Relaxed point defects in MgSe (F-43m)

Each is one defect in a periodic cell, named by the atoms that it adds and removes. Nearby atoms may have rearranged, and its site needn't be the most stable one. Unless it was free, the lattice is the bulk crystal's, which may come from another functional.

Li in place of one Mg atom (LiMg63Se64, charge -1), relaxed in r2SCAN+rVV10:
128
Lattice="-11.8565 0 11.8565 0 11.8565 11.8565 -11.8565 11.8565 0" pbc="T T T"
Mg -5.928 5.928 -0.002
Mg -5.922 2.961 2.96
Se -4.448 4.451 4.448
Se -7.412 7.414 4.446
Se -10.376 10.373 4.44
Se -13.345 13.343 4.442
Mg -5.93 -0.001 5.929
Mg -8.899 2.96 5.936
Mg -2.96 2.96 5.921
Mg -5.93 5.933 5.928
Mg -8.902 8.901 5.919
Mg -11.859 11.857 5.908
Mg -5.931 11.859 5.927
Se -7.41 4.45 7.409
Se -10.374 7.412 7.409
Se -4.447 7.413 7.41
Se -13.34 10.376 7.407
Se -7.412 10.373 7.41
Se -16.304 13.343 7.41
Se -10.377 13.338 7.407
Se -13.342 16.304 7.41
Mg -5.937 2.96 8.898
Mg -8.9 5.922 8.898
Mg -2.959 5.938 8.898
Mg -11.861 8.89 8.889
Mg -5.922 8.9 8.898
Mg -14.825 11.855 8.889
Mg -8.891 11.86 8.89
Mg -11.855 14.824 8.889
Se -10.373 4.443 10.371
Se -13.339 7.408 10.375
Se -7.412 7.411 10.371
Se -16.307 10.376 10.374
Se -10.375 10.375 10.373
Se -4.443 10.372 10.372
Se -19.272 13.343 10.37
Se -13.34 13.34 10.373
Se -7.408 13.338 10.376
Se -16.304 16.304 10.371
Se -10.376 16.306 10.375
Se -13.342 19.272 10.372
Mg -11.857 5.909 11.856
Mg -5.932 5.926 11.858
Mg -14.824 8.89 11.854
Mg -8.89 8.89 11.859
Mg -17.806 11.857 11.855
Mg -11.857 11.857 11.856
Mg -5.908 11.857 11.858
Mg -20.786 14.785 11.884
Mg -14.824 14.824 11.859
Mg -8.89 14.824 11.855
Mg -11.857 17.805 11.856
Mg -14.792 20.778 11.886
Li -11.865 23.698 11.855
Se -13.343 4.444 13.342
Se -16.304 7.412 13.341
Se -10.376 7.408 13.338
Se -19.273 10.373 13.339
Se -13.34 10.375 13.339
Se -7.408 10.376 13.339
Se -22.251 13.324 13.321
Se -16.306 13.338 13.337
Se -10.374 13.34 13.339
Se -4.444 13.343 13.344
Se -19.269 16.302 13.331
Se -13.339 16.307 13.338
Se -7.412 16.305 13.342
Se -16.308 19.263 13.333
Se -10.373 19.273 13.341
Se -13.332 22.242 13.328
Mg -14.816 5.923 14.815
Mg -17.794 8.901 14.813
Mg -11.854 8.89 14.824
Mg -20.787 11.886 14.784
Mg -14.824 11.86 14.823
Mg -8.889 11.855 14.824
Mg -23.687 14.787 14.786
Mg -17.797 14.82 14.82
Mg -11.859 14.824 14.824
Mg -20.75 17.773 14.821
Mg -14.825 17.792 14.822
Mg -8.9 17.795 14.815
Mg -17.777 20.746 14.822
Mg -11.89 20.78 14.789
Mg -14.792 23.684 14.791
Se -13.342 7.412 16.303
Se -16.303 10.373 16.302
Se -10.375 10.376 16.306
Se -19.269 13.331 16.301
Se -13.337 13.338 16.306
Se -7.411 13.344 16.303
Se -22.238 16.303 16.303
Se -16.304 16.299 16.302
Se -10.373 16.305 16.303
Se -19.268 19.265 16.302
Se -13.336 19.264 16.305
Se -16.307 22.236 16.306
Mg -11.855 5.927 17.783
Mg -14.814 8.901 17.792
Mg -11.855 11.857 17.805
Mg -20.749 14.82 17.774
Mg -14.823 14.82 17.795
Mg -17.786 17.782 17.785
Mg -11.861 17.783 17.786
Mg -20.748 20.746 17.793
Mg -14.824 20.746 17.776
Se -13.34 10.372 19.271
Se -16.305 13.331 19.266
Se -10.371 13.343 19.271
Se -19.268 16.299 19.267
Se -13.334 16.302 19.267
Se -22.236 19.263 19.264
Se -16.304 19.265 19.268
Se -19.266 22.236 19.265
Mg -17.775 14.82 20.748
Mg -20.747 17.792 20.747
Mg -14.822 17.773 20.749
Mg -17.795 20.747 20.748
Mg -14.788 11.885 20.782
Mg -11.887 14.786 20.783
Mg -23.683 20.779 20.779
Mg -20.781 23.683 20.78
Se -13.326 13.324 22.246
Se -16.304 16.303 22.238
Se -19.265 19.264 22.236
Se -22.244 22.243 22.241
Mg -14.788 14.787 23.686
Mg -20.782 20.78 23.682

Li in place of one Mg atom (LiMg63Se64, charge +1), relaxed in r2SCAN+rVV10:
128
Lattice="-11.8565 0 11.8565 0 11.8565 11.8565 -11.8565 11.8565 0" pbc="T T T"
Mg -5.963 5.973 0.011
Mg -8.771 8.934 0.189
Mg -8.811 11.672 2.897
Mg -5.929 2.988 2.984
Mg -8.879 5.948 2.996
Mg -0.329 3.217 3.208
Se -4.393 4.453 4.446
Se -10.375 10.351 4.411
Se -13.357 13.268 4.445
Se -7.364 7.413 4.463
Mg -8.879 3 5.944
Mg -5.872 5.943 5.937
Mg -8.893 8.875 5.918
Mg -11.818 11.822 5.934
Mg -6.004 11.868 5.887
Mg -14.793 14.817 5.939
Mg -8.919 14.796 5.936
Mg -5.963 0.017 5.969
Se -7.364 4.47 7.406
Se -10.375 7.401 7.395
Se -4.409 7.438 7.432
Se -13.325 10.36 7.392
Se -7.438 10.376 7.4
Se -16.249 13.33 7.391
Se -10.392 13.338 7.421
Se -13.321 16.327 7.424
Mg -0.296 8.752 8.742
Mg -5.784 3.051 8.83
Mg -8.773 0.191 8.93
Mg -8.893 5.922 8.871
Mg -17.787 8.918 8.913
Mg -11.845 8.886 8.881
Mg -5.959 8.893 8.89
Mg -14.771 11.857 8.886
Mg -8.9 11.857 8.904
Mg -3.088 11.933 8.89
Mg -11.851 14.83 8.916
Mg -5.987 14.853 8.882
Mg -14.802 17.808 8.924
Mg -8.909 17.803 8.943
Se -10.377 4.416 10.345
Se -19.02 13.401 10.326
Se -13.326 7.398 10.354
Se -7.438 7.403 10.373
Se -16.244 10.362 10.354
Se -10.388 10.381 10.376
Se -4.494 10.376 10.374
Se -13.332 13.356 10.389
Se -7.432 13.354 10.38
Se -10.382 16.319 10.403
Se -16.261 16.351 10.413
Se -13.36 19.292 10.472
Mg -8.812 2.901 11.667
Mg -11.82 5.94 11.816
Mg -14.773 8.893 11.849
Li -0.585 11.813 11.813
Mg -3.059 14.822 11.798
Mg -6.003 5.89 11.863
Mg -8.901 8.908 11.854
Mg -3.087 8.892 11.929
Mg -17.646 11.868 11.861
Mg -11.844 11.875 11.869
Mg -5.958 11.867 11.865
Mg -8.887 14.835 11.883
Mg -14.783 14.852 11.883
Mg -11.819 17.801 11.913
Se -22.024 12.683 12.678
Se -13.361 4.452 13.259
Se -16.251 7.398 13.322
Se -10.394 7.426 13.333
Se -13.335 10.396 13.348
Se -19.373 16.228 13.319
Se -19.019 10.334 13.394
Se -7.433 10.383 13.351
Se -16.258 13.381 13.374
Se -10.376 13.362 13.356
Se -4.479 13.354 13.351
Se -13.326 16.34 13.373
Se -7.411 16.331 13.358
Se -16.409 19.218 13.369
Se -10.358 19.312 13.378
Se -13.467 22.162 13.404
Mg -14.795 5.945 14.81
Mg -8.919 5.941 14.79
Mg -11.854 8.923 14.823
Mg -5.985 8.885 14.849
Mg -3.059 11.802 14.821
Mg -14.785 11.889 14.846
Mg -8.888 11.887 14.83
Mg -17.823 14.811 14.807
Mg -11.844 14.849 14.844
Mg -14.866 17.784 14.836
Mg -11.936 20.744 14.827
Mg -17.642 8.837 14.9
Se -19.373 13.324 16.223
Se -13.323 7.431 16.32
Se -16.264 10.42 16.344
Se -10.384 10.407 16.313
Se -13.328 13.379 16.333
Se -7.412 13.363 16.326
Se -22.247 16.311 16.304
Se -16.369 16.302 16.299
Se -10.364 16.329 16.324
Se -19.341 19.262 16.327
Se -13.384 19.253 16.322
Se -16.381 22.217 16.353
Mg -11.849 5.97 17.818
Mg -14.806 8.931 17.801
Mg -8.908 8.948 17.796
Mg -11.821 11.919 17.795
Mg -14.867 14.839 17.782
Mg -17.823 17.794 17.791
Mg -11.884 17.788 17.786
Mg -14.852 20.745 17.795
Se -16.409 13.373 19.215
Se -13.365 10.48 19.283
Se -10.359 13.382 19.307
Se -19.341 16.333 19.258
Se -13.384 16.324 19.25
Se -22.243 19.339 19.332
Se -16.35 19.277 19.274
Se -19.321 22.262 19.335
Mg -11.936 14.828 20.742
Mg -14.853 17.797 20.742
Se -13.466 13.405 22.159
Se -16.382 16.356 22.213
Se -19.32 19.341 22.257
Se -21.971 22.821 22.819
